Relaxed structures from a DFT study of the reaction Si-CH3 + H2 → Si-H + CH4 of one molecule with one Si-CH3 bond in porous organosilicate glass (SiCOH) with two methyl groups to three Si (modelled as Si27C18O45H54)

They can include metastable forms, forms that only their symmetry keeps from distorting, and reference structures, such as a clean host or a free molecule. Many lattices were held, and may come from another functional. Learned potentials proposed many of the starting structures, and made any amorphous part.

A cell of the film after the reaction, with the volatile product taken out (17 C, 52 H, 45 O and 27 Si atoms), relaxed in r2SCAN+rVV10:
141
Lattice="13.2797 -0.2623 0.3669 -0.2554 13.3476 0.0317 0.3638 0.0324 12.6453" pbc="T T T"
O 4.099 11.392 0.166
Si 6.62 3.216 0.332
O 3.3 0.449 0.518
O 10.114 1.477 0.452
O 8.214 3.29 0.573
O 4.182 6.456 0.688
O 4.938 8.964 0.694
O 6.652 10.922 0.699
Si 3.659 7.978 0.787
Si 11.931 4.576 1.046
Si 12.042 12.233 1.048
Si 7.394 12.29 1.091
O 11.589 8.234 1.246
Si 9.492 2.664 1.342
H 1.283 2.454 1.481
O 6.556 0.023 1.568
O 5.91 2.565 1.633
O 10.604 3.798 1.568
H 12.495 1.21 1.725
H 2.836 3.208 1.841
H 0.56 5.911 1.778
O 11.948 10.794 1.778
Si 2.988 0.792 2.075
O 0.509 9.266 2.072
C 12.326 0.256 2.234
C 2.144 2.418 2.154
O 2.877 8.151 2.177
Si 12.208 9.295 2.293
O 8.466 12.003 2.265
Si 5.918 1.193 2.487
C 12.931 5.137 2.482
H 11.358 0.319 2.741
O 9.054 2.077 2.776
O 1.881 12.943 2.793
O 4.407 0.831 2.891
H 13.109 0.104 2.98
Si 1.794 9.005 3.035
H 13.235 4.292 3.107
H 12.353 5.834 3.099
H 1.803 2.647 3.169
O 2.474 10.434 3.413
O 11.481 9.072 3.719
O 6.77 1.365 3.85
Si 8.497 11.872 3.893
Si 1.98 11.862 4.01
Si 8.374 1.513 4.137
H 6.839 10.078 4.134
H 6.064 11.662 4.141
H 0.923 7.089 4.298
O 9.788 11.004 4.301
O 8.959 0.03 4.462
C 6.936 11.105 4.501
C 1.331 8.072 4.55
O 0.465 11.673 4.566
H 11.572 -0.057 4.88
H 8.847 8.07 4.948
Si 10.627 9.758 4.919
H 4.155 12.409 5.019
H 0.575 8.62 5.122
H 2.204 7.923 5.194
H 8.278 3.639 5.335
C 3.114 12.413 5.35
C 8.685 2.645 5.542
H 3.135 0.083 5.642
H 6.891 11.085 5.595
H 9.759 2.748 5.722
C 9.53 8.499 5.686
C 12.026 -0.119 5.869
H 12.71 0.73 5.988
O 11.638 10.36 6.043
H 10.124 7.683 6.109
Si 12.656 11.629 6.119
H 3.017 11.75 6.216
H 8.22 2.267 6.457
H 8.935 8.934 6.495
H 11.23 -0.015 6.611
O 0.144 11.847 7.189
H 1.826 1.307 7.42
H 11.66 2.862 7.94
H 10.187 1.886 7.992
H 2.904 3.957 8.125
H 2.916 0.126 8.174
C 1.96 0.645 8.284
H 6.179 0.778 8.292
Si 0.297 12.818 8.484
H 7 2.311 8.634
C 10.925 2.406 8.61
H 4.405 4.766 8.578
H 0.299 4.649 8.696
C 3.387 4.545 8.913
O 12.434 0.026 8.968
H 2.851 5.495 9.002
C 6.739 1.333 9.051
H 10.402 3.205 9.145
H 2.025 1.263 9.185
H 7.671 0.796 9.259
Si 11.687 1.21 9.781
O 0.499 11.875 9.791
H 2.007 8.469 9.917
H 0.527 5.79 10.035
H 6.185 5.879 9.954
C 13.273 4.626 10.086
H 12.205 4.867 10.075
H 11.367 7.583 10.219
O 4.363 2.303 10.328
H 4.96 7.124 10.258
H 5.182 9.728 10.274
H 6.269 11.127 10.346
Si 3.405 3.602 10.501
Si 5.77 1.535 10.598
H 6.904 9.501 10.631
O 10.487 0.545 10.661
C 5.756 6.534 10.721
O 12.776 1.902 10.775
C 6.043 10.155 10.798
O 1.909 3.103 10.892
Si 0.326 3.485 10.874
H 6.545 7.219 11.045
H 11.454 9.176 10.99
O 2.722 12.381 11.089
O 5.396 0.074 11.214
C 11.197 8.123 11.155
Si 1.23 11.765 11.222
Si 1.72 8.673 11.347
H 10.13 8.072 11.392
O 1.282 10.202 11.627
O 6.672 2.369 11.661
O 3.987 4.506 11.721
O 0.516 7.694 11.8
Si 3.927 12.772 12.097
Si 10.291 0.167 12.216
Si 5.156 5.549 12.159
O 3.063 8.318 12.163
O 0.453 12.564 12.383
Si 12.197 7.422 12.527
O 8.54 12.921 12.451
Si 5.696 10.381 12.592
O 11.12 12.413 12.699
O 13.16 3.595 12.757
O 6.415 4.739 12.787
O 11.796 5.871 12.789

A cell of the film after the reaction, with the volatile product taken out (17 C, 52 H, 45 O and 27 Si atoms), relaxed in r2SCAN+rVV10:
141
Lattice="13.2797 -0.2623 0.3669 -0.2554 13.3476 0.0317 0.3638 0.0324 12.6453" pbc="T T T"
O 4.218 11.434 0.186
Si 6.746 3.297 0.343
O 10.225 1.554 0.467
O 3.405 0.483 0.568
O 8.337 3.381 0.597
O 4.289 6.519 0.689
O 5.092 9.012 0.67
O 6.775 11 0.739
Si 3.794 8.052 0.776
Si 12.067 4.657 1.049
Si 12.161 12.315 1.06
Si 7.515 12.376 1.11
O 11.724 8.312 1.256
Si 9.619 2.751 1.357
H 1.441 2.56 1.471
O 6.675 0.108 1.579
O 6.029 2.65 1.643
O 10.74 3.878 1.568
H 12.623 1.292 1.731
H 0.687 6.006 1.782
O 12.064 10.875 1.788
H 2.998 3.295 1.854
Si 3.11 0.878 2.114
O 0.639 9.356 2.079
C 12.452 0.339 2.243
C 2.289 2.517 2.16
O 3.016 8.255 2.163
Si 12.335 9.378 2.303
O 8.595 12.105 2.281
Si 6.044 1.279 2.501
C 13.064 5.221 2.486
H 0.097 4.64 2.742
H 11.485 0.409 2.752
O 9.193 2.174 2.798
O 4.537 0.917 2.918
O 1.99 13.061 2.869
H 13.236 0.187 2.987
Si 1.934 9.102 3.029
H 12.481 5.912 3.106
H 1.934 2.758 3.167
O 2.611 10.535 3.397
O 11.61 9.155 3.73
O 6.904 1.454 3.857
Si 8.632 11.969 3.908
Si 2.11 11.939 4.044
Si 8.506 1.607 4.153
H 6.979 10.171 4.156
H 6.201 11.753 4.155
H 1.11 7.168 4.291
O 9.925 11.098 4.306
O 9.095 0.125 4.481
C 1.49 8.162 4.546
C 7.073 11.2 4.518
O 0.6 11.716 4.6
H 11.729 0.021 4.886
H 8.953 8.172 4.926
Si 10.749 9.841 4.925
H 4.286 12.486 5.045
H 0.717 8.69 5.113
H 2.364 8.035 5.193
H 8.406 3.734 5.346
C 3.251 12.456 5.391
C 8.803 2.738 5.562
H 7.028 11.186 5.611
H 3.257 0.108 5.727
C 9.635 8.587 5.674
H 9.875 2.835 5.759
C 12.173 -0.046 5.88
H 12.866 0.795 6.004
H 10.218 7.76 6.092
O 11.752 10.433 6.061
Si 12.783 11.692 6.142
H 3.182 11.758 6.232
H 8.32 2.366 6.47
H 9.038 9.019 6.483
H 11.372 0.068 6.614
O 0.261 11.91 7.217
H 1.946 1.378 7.437
H 11.8 2.925 7.942
H 10.319 1.96 7.999
H 3.054 3.969 8.107
H 3.035 0.194 8.186
C 2.08 0.715 8.3
H 6.306 0.766 8.349
Si 0.417 12.888 8.505
C 11.06 2.479 8.614
H 4.548 4.791 8.562
H 7.153 2.293 8.654
H 0.437 4.713 8.697
C 3.528 4.57 8.891
O 12.554 0.094 8.992
H 2.987 5.519 8.963
C 6.873 1.331 9.095
H 10.542 3.287 9.141
H 2.15 1.332 9.2
H 7.796 0.785 9.322
Si 11.811 1.287 9.796
O 0.628 11.946 9.811
H 2.119 8.56 9.917
H 0.677 5.857 10.032
H 6.317 5.991 9.959
C 13.415 4.696 10.087
H 12.349 4.946 10.078
H 11.503 7.661 10.23
H 5.077 7.219 10.273
H 5.371 9.867 10.257
O 4.5 2.354 10.35
H 6.469 11.255 10.396
Si 3.54 3.655 10.495
Si 5.904 1.585 10.634
O 10.604 0.631 10.674
C 5.878 6.631 10.731
H 7.081 9.615 10.65
O 12.9 1.979 10.79
C 6.223 10.272 10.813
O 2.042 3.164 10.893
Si 0.461 3.557 10.879
H 11.612 9.257 10.991
H 6.657 7.321 11.068
O 2.85 12.45 11.115
C 11.342 8.209 11.163
Si 1.356 11.838 11.243
O 5.526 0.139 11.28
H 10.274 8.174 11.402
Si 1.848 8.751 11.352
O 6.813 2.438 11.677
O 4.115 4.584 11.699
O 1.405 10.276 11.651
O 0.654 7.764 11.814
O 3.204 8.397 12.148
Si 4.047 12.826 12.139
Si 10.407 0.247 12.228
Si 5.277 5.626 12.155
O 0.575 12.641 12.398
Si 12.333 7.501 12.536
O 8.658 12.995 12.461
Si 5.839 10.451 12.605
O 11.241 12.497 12.71
O 13.301 3.679 12.761
O 6.536 4.815 12.782
O 11.928 5.95 12.793

A cell of the film after the gas was taken out (18 C, 54 H, 45 O and 27 Si atoms), relaxed in r2SCAN+rVV10:
144
Lattice="13.2797 -0.2623 0.3669 -0.2554 13.3476 0.0317 0.3638 0.0324 12.6453" pbc="T T T"
Si 6.655 3.317 0.258
O 10.139 1.599 0.378
O 3.373 0.509 0.489
O 8.247 3.424 0.5
O 4.193 6.548 0.567
O 5.014 9.031 0.602
Si 3.703 8.082 0.672
O 6.701 11.02 0.668
Si 11.985 4.697 0.946
Si 7.431 12.399 1.046
Si 12.081 12.368 0.991
O 11.651 8.373 1.124
Si 9.531 2.8 1.261
H 1.347 2.544 1.375
O 6.585 0.122 1.522
O 10.648 3.932 1.464
O 5.955 2.671 1.567
H 12.52 1.344 1.672
H 0.621 6.016 1.675
O 12.019 10.925 1.715
H 2.892 3.304 1.761
Si 3.042 0.892 2.031
O 0.546 9.364 2.017
C 2.193 2.517 2.067
O 2.921 8.263 2.062
C 12.362 0.387 2.181
Si 12.254 9.412 2.202
O 8.513 12.129 2.215
Si 5.964 1.307 2.434
C 12.987 5.252 2.383
H 0.003 4.67 2.646
H 11.398 0.443 2.696
O 9.104 2.226 2.705
O 1.928 13.061 2.771
H 13.153 0.24 2.919
O 4.455 0.956 2.858
Si 1.853 9.107 2.945
H 12.417 5.959 2.995
H 1.831 2.758 3.072
O 2.533 10.539 3.316
O 11.493 9.176 3.61
O 6.831 1.488 3.787
Si 8.563 12.013 3.843
Si 2.043 11.949 3.957
Si 8.435 1.654 4.066
H 6.9 10.229 4.117
H 6.136 11.818 4.125
H 1.016 7.186 4.225
O 9.856 11.144 4.244
O 9.037 0.177 4.393
C 1.426 8.17 4.469
C 7.008 11.257 4.477
O 0.537 11.743 4.53
H 11.664 0.025 4.826
H 8.85 8.211 4.836
Si 10.666 9.861 4.828
H 4.227 12.479 4.955
H 2.311 8.023 5.096
H 0.678 8.715 5.056
H 8.312 3.779 5.264
C 3.19 12.466 5.299
C 8.736 2.791 5.47
H 3.208 0.125 5.625
H 9.809 2.911 5.646
C 9.544 8.616 5.58
H 6.977 11.243 5.571
C 12.089 -0.056 5.826
H 12.77 0.79 5.978
H 10.121 7.781 5.989
O 11.695 10.419 5.96
Si 12.712 11.686 6.069
H 3.111 11.776 6.146
H 8.281 2.407 6.388
H 8.959 9.051 6.396
H 11.273 0.036 6.546
O 0.175 11.884 7.153
H 1.836 1.35 7.332
H 11.732 2.882 7.832
H 10.243 1.931 7.895
H 3.029 3.868 7.991
H 2.945 0.199 8.106
C 1.983 0.709 8.209
H 6.228 0.84 8.239
Si 0.333 12.87 8.437
C 10.985 2.454 8.507
H 4.465 4.781 8.461
H 7.04 2.379 8.579
H 0.345 4.722 8.595
C 3.446 4.519 8.766
H 2.856 5.44 8.784
O 12.467 0.069 8.935
H 1.175 8.977 8.871
C 6.785 1.399 8.997
H 10.471 3.274 9.019
H 2.043 1.346 9.097
H 2.418 7.738 9.136
H 2.855 9.453 9.133
H 7.721 0.87 9.205
C 2.083 8.737 9.435
Si 11.724 1.279 9.713
O 0.56 11.936 9.747
H 0.583 5.869 9.931
H 6.265 5.97 9.868
C 13.322 4.706 9.985
H 12.256 4.957 9.973
H 5.022 7.208 10.133
H 11.435 7.67 10.107
H 5.338 9.807 10.194
O 4.403 2.35 10.289
H 6.379 11.241 10.302
Si 3.446 3.655 10.398
Si 5.822 1.6 10.548
O 10.512 0.641 10.597
C 5.813 6.628 10.618
H 7.055 9.634 10.599
O 12.807 1.991 10.699
C 6.17 10.261 10.742
O 1.946 3.176 10.796
Si 0.366 3.572 10.783
H 11.556 9.278 10.843
H 6.588 7.323 10.954
C 11.281 8.235 11.033
O 2.767 12.485 11.045
O 5.462 0.14 11.173
Si 1.773 8.835 11.249
Si 1.271 11.879 11.194
H 10.213 8.21 11.274
O 6.725 2.447 11.6
O 4.015 4.614 11.58
O 0.594 7.812 11.696
O 1.309 10.336 11.666
Si 5.182 5.646 12.045
O 3.132 8.454 12.04
Si 3.985 12.845 12.051
Si 10.316 0.28 12.157
O 0.484 12.73 12.311
Si 12.275 7.546 12.416
O 8.567 13.031 12.399
Si 5.771 10.463 12.529
O 13.207 3.704 12.662
O 6.425 4.827 12.692
O 11.867 5.997 12.688
O 4.513 11.481 12.736
O 11.149 12.534 12.654

A cell of the film with the gas or its products, at a minimum along the reaction's path (18 C, 56 H, 45 O and 27 Si atoms), relaxed in r2SCAN+rVV10:
146
Lattice="12.8993 0.5674 -0.1927 0.5635 13.8189 0.6323 -0.2116 0.6282 13.1266" pbc="T T T"
H 8.222 2.73 0.005
Si 7.621 0.373 0.185
O 0.864 2.952 0.466
H 3.847 0.415 0.589
O 10.174 6.683 0.562
C 7.637 2.131 0.711
H 6.631 2.556 0.779
O 1.163 12.329 0.813
O 7.004 10.731 1.018
O 9.651 13.517 1.047
O 1.982 6.15 1.219
O 0.831 0.652 1.73
H 8.112 2.226 1.693
O 11.019 11.355 1.657
O 7.089 13.323 1.654
Si 0.538 2.227 1.865
O 12.424 6.677 1.943
H 4.325 11.849 1.898
O 11.888 3.084 2.075
Si 10.799 6.644 2.064
Si 10.675 12.881 2.119
O 12.041 13.733 2.144
Si 6.753 11.819 2.198
Si 0.76 12.975 2.249
H 0.932 8.875 2.285
Si 1.066 6.457 2.527
O 10.396 5.203 2.73
C 5.006 11.736 2.749
H 10.53 8.984 2.77
O 1.488 2.844 3.031
C 10.146 8.013 3.097
H 9.053 8.056 3.055
C 1.241 8.195 3.085
H 4.799 10.77 3.22
Si 11.213 3.934 3.29
H 2.275 8.425 3.358
O 7.782 11.47 3.415
H 2.413 11.606 3.437
H 4.788 12.524 3.477
H 0.779 10.96 3.617
C 1.368 11.883 3.593
O 10.023 12.877 3.596
H 7.348 2.914 3.722
O 1.54 5.431 3.704
H 0.61 8.389 3.959
H 5.724 2.287 4.06
O 10.201 2.991 4.113
H 10.437 7.865 4.143
Si 1.151 3.944 4.191
O 12.437 4.423 4.262
Si 8.738 12.3 4.438
C 6.695 2.524 4.508
H 12.63 1.203 4.627
H 1.281 12.363 4.571
H 11.917 13.856 4.842
H 2.425 0.602 5.049
O 7.874 13.561 4.995
H 6.539 3.328 5.236
Si 7.434 1.048 5.323
Si 10.424 1.968 5.375
H 9.897 10.371 5.407
O 1.961 3.609 5.532
C 12.278 14.537 5.616
H 3.948 1.199 5.731
O 9.007 1.26 5.673
C 9.34 11.228 5.799
C 2.909 0.951 5.969
H 8.51 10.852 6.404
H 10.006 11.796 6.457
H 12.547 13.955 6.503
O 6.679 0.739 6.729
Si 2.044 2.421 6.655
O 10.82 2.854 6.674
H 12.302 5.551 6.802
O 0.525 2.037 7.088
H 3.485 13.944 7.318
Si 12.098 3.248 7.592
C 12.237 5.071 7.783
O 2.805 3.046 7.942
H 8.044 3.346 7.927
Si 6.623 1.35 8.234
H 11.366 5.482 8.304
O 5.223 2.15 8.4
H 11.889 12.42 8.472
H 8.988 1.993 8.55
C 8.017 2.492 8.611
H 0.229 4.768 8.554
H 1.435 13.505 8.788
O 11.872 2.499 9.021
Si 3.852 2.643 9.113
H 1.676 12.868 9.089
H 10.271 12.473 9.204
C 11.318 12.763 9.339
H 11.374 13.857 9.366
H 7.894 2.876 9.631
H 4.511 4.955 9.568
O 7.205 13.897 9.884
O 3.23 1.402 9.967
C 4.162 4.113 10.175
H 9.48 5.863 10.225
Si 12.079 2.666 10.616
H 3.249 4.425 10.693
O 12.216 10.417 10.727
H 4.929 3.906 10.929
Si 11.997 12.036 10.878
O 0.009 3.49 11.048
H 8.429 7.085 10.954
H 3.579 7.391 11.085
H 9.814 3.461 11.152
C 9.115 6.265 11.176
H 7.364 9.14 11.159
H 9.945 1.701 11.321
O 0.096 0.895 11.373
Si 6.954 13.536 11.429
C 10.464 2.651 11.496
O 11.282 8.074 11.505
O 0.532 12.115 11.478
H 8.545 5.48 11.683
O 7.623 12.104 11.736
O 5.377 13.445 11.766
Si 12.259 9.299 11.901
H 5.808 9.552 11.887
Si 4.021 14.326 11.941
O 1.216 5.613 12.022
C 6.867 9.386 12.103
O 10.963 12.255 12.137
O 2.819 13.239 12.082
Si 10.505 6.836 12.23
C 3.532 7.263 12.17
Si 0.136 4.456 12.336
O 0.864 8.216 12.326
H 4.189 6.432 12.444
Si 1.233 13.258 12.372
O 7.625 14.7 12.355
O 11.582 5.64 12.481
H 10.599 2.757 12.579
H 3.921 8.172 12.639
H 4.397 2.284 12.717
Si 1.817 6.957 12.731
C 3.539 1.607 12.784
H 2.635 2.221 12.847
H 6.957 8.528 12.776
Si 7.615 10.895 12.825
O 9.163 10.613 13.234
O 11.72 10.01 13.275
Si 10.644 11.23 13.36

A cell of the film with the gas or its products, at a minimum along the reaction's path (18 C, 56 H, 45 O and 27 Si atoms), relaxed in r2SCAN+rVV10:
146
Lattice="12.8993 0.5674 -0.1927 0.5635 13.8189 0.6323 -0.2116 0.6282 13.1266" pbc="T T T"
O 11.97 9.395 0.237
H 8.045 2.661 0.302
O 0.805 2.929 0.518
H 3.787 0.403 0.651
O 10.098 6.701 0.659
O 1.015 12.355 0.818
C 7.469 2.015 0.973
Si 8.046 14.104 0.995
H 6.457 2.421 1.066
O 7.097 10.582 1.179
O 9.52 13.444 1.214
O 1.813 6.091 1.311
O 10.954 11.312 1.744
O 0.718 0.642 1.778
O 6.949 13.178 1.771
Si 0.443 2.219 1.915
H 7.942 2.06 1.96
H 4.3 11.613 1.971
O 11.793 3.097 2.107
O 12.292 6.718 2.136
Si 10.667 6.643 2.183
Si 10.592 12.82 2.244
O 11.941 13.701 2.238
Si 6.716 11.659 2.332
Si 0.658 12.962 2.283
H 0.923 8.855 2.393
Si 0.958 6.437 2.651
O 10.276 5.181 2.815
H 10.28 8.973 2.841
C 4.967 11.399 2.814
H 4.712 0.734 2.886
O 1.38 2.833 3.091
H 8.843 7.986 3.128
H 4.815 10.356 3.108
C 9.936 7.993 3.187
C 1.228 8.169 3.19
H 3.028 0.299 3.298
Si 11.108 3.908 3.345
H 2.279 8.356 3.426
H 2.335 11.521 3.35
O 7.72 11.422 3.594
C 1.323 11.857 3.588
C 3.942 0.777 3.659
H 0.694 10.967 3.683
H 4.684 12.037 3.654
O 9.993 12.777 3.742
O 1.44 5.398 3.817
H 3.71 1.816 3.895
H 7.353 2.934 3.897
H 0.636 8.399 4.082
O 10.126 2.923 4.158
H 10.217 7.888 4.24
Si 1.038 3.904 4.272
O 12.325 4.387 4.333
H 5.76 2.547 4.58
Si 8.673 12.288 4.588
H 1.348 12.36 4.558
H 12.685 1.301 4.673
C 6.828 2.614 4.801
H 12.034 13.871 4.959
C 11.806 0.781 5.069
O 7.834 13.607 5.053
H 4.868 14.084 5.185
Si 10.429 1.944 5.441
Si 7.48 1.026 5.459
H 6.964 3.402 5.55
O 1.836 3.525 5.612
H 9.729 10.372 5.69
O 9.079 1.12 5.758
C 9.216 11.28 6.021
H 2.474 1.166 6.297
H 8.364 10.988 6.642
H 9.906 11.855 6.646
H 12.689 14.063 6.601
O 10.743 2.895 6.716
Si 1.91 2.421 6.811
O 6.754 0.657 6.867
H 12.19 5.604 6.927
O 0.422 2.122 7.362
Si 11.929 3.315 7.735
C 12.032 5.142 7.907
O 2.824 3.043 7.987
H 8.04 3.31 8.056
H 11.108 5.554 8.325
Si 6.63 1.302 8.353
O 5.215 2.088 8.454
H 11.781 12.417 8.526
H 12.857 5.429 8.567
H 8.978 1.973 8.721
C 8.001 2.464 8.751
O 11.592 2.576 9.147
Si 3.86 2.619 9.165
H 10.173 12.378 9.28
C 11.205 12.722 9.405
H 11.198 13.817 9.439
H 4.554 4.925 9.612
H 7.853 2.861 9.761
O 3.201 1.403 10.027
O 7.194 13.875 10.033
C 4.197 4.088 10.221
H 9.496 5.808 10.345
Si 11.93 2.69 10.726
H 3.291 4.411 10.743
O 12.198 10.418 10.804
O 12.759 4.088 10.928
Si 11.95 12.034 10.931
H 4.965 3.87 10.972
H 8.441 7.086 10.966
H 7.314 9.13 11.195
C 9.1 6.265 11.258
H 3.62 7.325 11.298
O 0.02 0.931 11.369
H 9.692 3.418 11.425
O 0.481 12.161 11.456
H 9.876 1.662 11.559
O 11.244 8.093 11.612
Si 6.888 13.51 11.567
C 10.382 2.622 11.718
H 8.494 5.517 11.778
O 5.299 13.411 11.843
O 7.561 12.085 11.892
Si 12.254 9.301 11.979
H 5.787 9.512 11.996
Si 3.966 14.33 12.008
O 1.169 5.591 12.077
C 6.855 9.343 12.165
O 10.964 12.26 12.228
O 2.738 13.277 12.156
Si 10.46 6.86 12.338
Si 0.066 4.462 12.414
C 3.509 7.185 12.377
O 0.857 8.197 12.372
Si 1.145 13.294 12.391
O 7.514 14.676 12.523
O 11.546 5.682 12.627
H 4.123 6.33 12.676
H 4.378 2.263 12.797
H 10.577 2.716 12.793
Si 1.756 6.918 12.832
H 6.972 8.462 12.803
C 3.502 1.607 12.851
H 2.613 2.243 12.915
H 3.899 8.076 12.879
Si 7.626 10.825 12.918
O 9.196 10.541 13.23
Si 10.645 11.21 13.431

A cell of the film after the reaction, with the volatile product taken out (17 C, 52 H, 45 O and 27 Si atoms), relaxed in r2SCAN+rVV10:
141
Lattice="12.8993 0.5674 -0.1927 0.5635 13.8189 0.6323 -0.2116 0.6282 13.1266" pbc="T T T"
H 8.128 2.69 0.192
O 11.926 9.382 0.248
Si 10.84 10.593 0.331
O 0.816 2.927 0.544
H 3.815 0.418 0.701
O 10.115 6.7 0.664
C 7.568 2.069 0.898
O 1.039 12.337 0.875
H 6.562 2.485 1.006
Si 8.115 14.143 0.962
O 6.988 10.645 1.153
O 9.588 13.473 1.164
O 1.867 6.096 1.324
O 0.762 0.638 1.812
O 10.995 11.339 1.76
O 7.034 13.243 1.784
H 8.071 2.142 1.868
Si 0.475 2.213 1.945
H 4.293 11.76 1.98
O 11.824 3.081 2.143
O 12.331 6.715 2.11
Si 10.706 6.645 2.181
Si 10.619 12.852 2.237
Si 6.71 11.735 2.325
Si 0.683 12.965 2.331
O 11.968 13.73 2.274
H 0.942 8.859 2.39
Si 0.992 6.441 2.651
O 10.319 5.185 2.814
C 4.954 11.638 2.845
H 10.346 8.974 2.87
O 1.417 2.831 3.117
H 8.901 7.996 3.148
C 9.994 7.992 3.203
C 1.242 8.175 3.19
H 4.739 10.667 3.3
Si 11.136 3.912 3.365
H 2.29 8.369 3.438
H 2.335 11.527 3.443
O 7.729 11.398 3.552
H 4.718 12.418 3.576
H 0.685 10.966 3.722
C 1.315 11.858 3.651
O 9.963 12.823 3.711
H 7.137 2.816 3.803
O 1.461 5.406 3.823
H 0.639 8.402 4.075
O 10.128 2.956 4.176
H 5.559 2.212 4.343
Si 1.068 3.913 4.287
H 10.278 7.865 4.253
O 12.354 4.391 4.35
Si 8.686 12.241 4.562
H 1.306 12.356 4.624
H 12.586 1.21 4.719
C 6.577 2.451 4.667
H 11.895 13.832 4.964
O 7.814 13.498 5.114
Si 7.374 0.986 5.442
H 6.51 3.273 5.389
Si 10.359 1.952 5.452
H 9.873 10.327 5.522
O 1.864 3.553 5.634
O 8.954 1.22 5.745
C 12.241 14.539 5.722
C 9.309 11.176 5.921
H 2.547 1.193 6.262
H 8.486 10.788 6.527
H 9.972 11.749 6.578
H 12.52 13.984 6.623
O 10.729 2.859 6.745
Si 1.927 2.413 6.797
O 6.67 0.655 6.868
H 12.229 5.555 6.91
O 0.426 2.059 7.281
Si 11.962 3.266 7.716
C 12.093 5.091 7.892
O 2.777 3.018 8.028
H 8.007 3.298 8.02
H 11.187 5.513 8.34
Si 6.589 1.303 8.354
O 5.184 2.1 8.489
H 11.836 12.421 8.555
H 8.947 1.96 8.681
C 7.974 2.458 8.722
H 0.042 4.796 8.721
O 11.682 2.532 9.142
Si 3.826 2.62 9.203
H 10.213 12.393 9.277
C 11.244 12.729 9.422
H 11.248 13.824 9.459
H 4.507 4.934 9.619
H 7.842 2.862 9.732
O 7.166 13.872 10.028
O 3.186 1.406 10.08
C 4.154 4.104 10.24
H 9.489 5.807 10.351
Si 11.963 2.676 10.729
H 3.246 4.431 10.758
O 12.199 10.413 10.824
O 12.791 4.072 10.947
H 4.923 3.9 10.993
H 8.428 7.067 10.996
Si 11.957 12.029 10.959
H 9.714 3.438 11.343
C 9.098 6.25 11.273
H 3.585 7.357 11.261
H 7.367 9.117 11.251
O 0.024 0.915 11.43
H 9.871 1.68 11.502
O 0.487 12.146 11.515
O 11.241 8.081 11.61
Si 6.891 13.515 11.568
C 10.382 2.636 11.667
H 8.505 5.491 11.792
O 7.562 12.086 11.882
O 5.308 13.423 11.88
Si 12.237 9.295 11.998
H 5.807 9.487 11.996
O 1.175 5.589 12.1
Si 3.97 14.331 12.056
C 6.872 9.342 12.201
O 10.943 12.248 12.234
O 2.749 13.269 12.207
Si 10.465 6.846 12.343
C 3.501 7.217 12.342
Si 0.079 4.452 12.433
O 0.838 8.194 12.412
Si 1.157 13.28 12.445
O 7.545 14.684 12.501
O 11.551 5.666 12.627
H 4.138 6.375 12.629
H 10.547 2.74 12.746
H 4.393 2.268 12.826
Si 1.764 6.924 12.841
H 3.885 8.116 12.833
C 3.518 1.612 12.896
H 6.985 8.478 12.863
Si 7.594 10.854 12.942
H 2.63 2.249 12.964
O 9.153 10.596 13.324
